Relaxed structures: F-43m ScAuSn(110) on F-43m AlP(110)

2 cells of ScAuSn(110) on 3 of AlP(110), with [001] along [1-1-2]; the film is strained by +3.8% and +3.8% in the plane and −2.6% along its normal. The learned potential PET-MAD placed the film on the substrate, for up to three pairs of terminations. DFT then relaxed up to 6 Å on each side of the interface, with the rest of the substrate held and the rest of the film rigid, and the same atoms of each slab alone.

The interface (30 Al, 20 Au, 30 P, 20 Sc and 20 Sn atoms), relaxed in r2SCAN+rVV10:
120
Lattice="3.8633 5.4636 0 -7.7267 5.4636 0 0 0 53.76" pbc="T T F"
P -0.005 1.223 6.947
P -3.868 6.686 6.947
P -0.005 6.686 6.947
Al -1.936 2.326 7.555
Al -5.799 7.79 7.555
Al -1.936 7.79 7.555
Al -0.001 0.003 8.97
Al -3.864 5.466 8.97
Al -0.001 5.466 8.97
P -5.797 4.099 9.064
P -1.934 4.099 9.064
P 1.93 4.099 9.064
P 0 1.342 10.963
Al -1.93 2.717 11.002
P -3.863 6.806 10.963
P 0 6.806 10.963
Al -5.794 8.181 11.002
Al -1.93 8.181 11.002
Al 0 0 12.909
P -5.795 4.098 12.909
P -1.932 4.098 12.909
P 1.932 4.098 12.909
Al -3.863 5.464 12.909
Al 0 5.464 12.909
P 0 1.366 14.841
Al -1.932 2.732 14.841
Al 1.932 2.732 14.841
P -3.863 6.83 14.841
P 0 6.83 14.841
Al -1.932 8.195 14.841
Al 0 0 16.773
P -5.795 4.098 16.773
P -1.932 4.098 16.773
P 1.932 4.098 16.773
Al -3.863 5.464 16.773
Al 0 5.464 16.773
P 0 1.366 18.704
Al -1.932 2.732 18.704
Al 1.932 2.732 18.704
P -3.863 6.83 18.704
P 0 6.83 18.704
Al -1.932 8.195 18.704
P -1.948 4.073 20.633
P 1.901 4.089 20.64
Al 3.843 5.437 20.622
Al -3.839 5.464 20.623
P -5.773 4.108 20.658
Al -0.031 5.462 20.656
P -0.066 1.363 22.517
P -3.795 6.905 22.494
Al -5.8 8.107 22.517
Al -2.022 2.692 22.554
Al -1.873 8.262 22.636
P -0.029 6.732 22.669
Al 3.621 5.466 24.421
P -2.095 4.064 24.462
P -5.781 4.318 24.524
Al -0.022 5.175 24.525
Al -3.856 5.666 24.466
P 1.968 3.781 24.55
Sn -4.167 7.931 26.406
Au 2.733 6.09 26.74
Sc -2.314 3.086 26.82
Sc -6.152 5.729 26.768
Au -1.459 8.578 26.78
Sn -0.17 6.108 26.965
Sn -4.191 4.549 28.942
Sc 1.626 4.545 28.93
Sn -0.249 1.845 29.044
Au -1.287 4.515 28.991
Sc -2.283 7.214 28.993
Au -5.16 7.271 28.953
Sc -2.277 3.123 31.186
Sc -6.14 5.855 31.186
Sn -0.303 5.914 31.185
Au 2.575 5.884 31.186
Sn -4.166 8.646 31.185
Au -1.288 8.616 31.186
Sn -0.303 1.816 33.406
Sn -4.166 4.548 33.406
Au -1.288 4.518 33.406
Sc 1.586 4.489 33.406
Au -5.151 7.25 33.406
Sc -2.277 7.221 33.406
Sc -2.277 3.123 35.627
Sc -6.14 5.855 35.627
Sn -0.303 5.914 35.627
Au 2.575 5.884 35.627
Sn -4.166 8.646 35.627
Au -1.288 8.616 35.627
Sn -0.303 1.816 37.847
Sn -4.166 4.548 37.847
Au -1.288 4.518 37.848
Sc 1.586 4.489 37.848
Au -5.151 7.25 37.848
Sc -2.277 7.221 37.848
Sc -2.277 3.123 40.068
Sc -6.14 5.855 40.068
Sn -0.303 5.914 40.068
Au 2.575 5.884 40.068
Sn -4.166 8.646 40.068
Au -1.288 8.616 40.068
Sn -0.303 1.816 42.289
Sn -4.166 4.548 42.289
Au -1.288 4.518 42.289
Sc 1.586 4.489 42.289
Au -5.151 7.25 42.289
Sc -2.277 7.221 42.289
Sc -2.289 3.106 44.516
Sc -6.152 5.838 44.516
Sn -0.284 5.945 44.498
Au 2.589 5.908 44.489
Au -1.274 8.639 44.489
Sn -4.147 8.677 44.498
Sc 1.529 4.407 46.562
Au -1.323 4.459 46.637
Sc -2.334 7.139 46.562
Au -5.186 7.191 46.637
Sn -0.309 1.802 46.853
Sn -4.172 4.534 46.853

The strained slab of F-43m ScAuSn(110) alone (20 Au, 20 Sc and 20 Sn atoms), relaxed in r2SCAN+rVV10:
60
Lattice="3.8633 5.4636 0 -7.7267 5.4636 0 0 0 33.6" pbc="T T F"
Sn -0.352 5.812 6.699
Sn -4.215 8.545 6.7
Sc -2.362 2.97 6.952
Sc -6.226 5.701 6.953
Au 2.52 5.777 6.997
Au -1.343 8.508 6.997
Sn -0.307 1.778 9.046
Au -1.323 4.439 9.05
Sc 1.535 4.382 9.043
Sn -4.17 4.51 9.046
Sc -2.329 7.114 9.043
Au -5.186 7.171 9.05
Sc -2.302 3.054 11.249
Sc -6.166 5.786 11.249
Sn -0.328 5.845 11.249
Au 2.55 5.815 11.249
Au -1.313 8.547 11.249
Sn -4.191 8.577 11.249
Sn -0.328 1.748 13.47
Au -1.313 4.449 13.47
Sc 1.561 4.42 13.47
Sn -4.191 4.479 13.47
Au -5.177 7.181 13.47
Sc -2.302 7.152 13.47
Sc -2.302 3.054 15.691
Sc -6.166 5.786 15.691
Sn -0.328 5.845 15.691
Au 2.55 5.815 15.691
Au -1.313 8.547 15.691
Sn -4.191 8.577 15.691
Sn -0.328 1.748 17.911
Au -1.313 4.449 17.911
Sc 1.561 4.42 17.911
Sn -4.191 4.479 17.911
Au -5.177 7.181 17.911
Sc -2.302 7.152 17.911
Sc -2.302 3.054 20.132
Sc -6.166 5.786 20.132
Sn -0.328 5.845 20.132
Au 2.55 5.815 20.132
Au -1.313 8.547 20.132
Sn -4.191 8.577 20.132
Sn -0.328 1.748 22.352
Au -1.313 4.449 22.353
Sc 1.561 4.42 22.353
Sn -4.191 4.479 22.352
Au -5.177 7.181 22.353
Sc -2.302 7.152 22.353
Sc -2.314 3.037 24.58
Sc -6.178 5.769 24.58
Au 2.564 5.839 24.553
Sn -0.31 5.876 24.562
Sn -4.173 8.608 24.562
Au -1.299 8.571 24.553
Sc 1.504 4.339 26.626
Sc -2.359 7.071 26.626
Au -1.348 4.391 26.701
Au -5.211 7.122 26.701
Sn -0.334 1.734 26.917
Sn -4.198 4.465 26.917
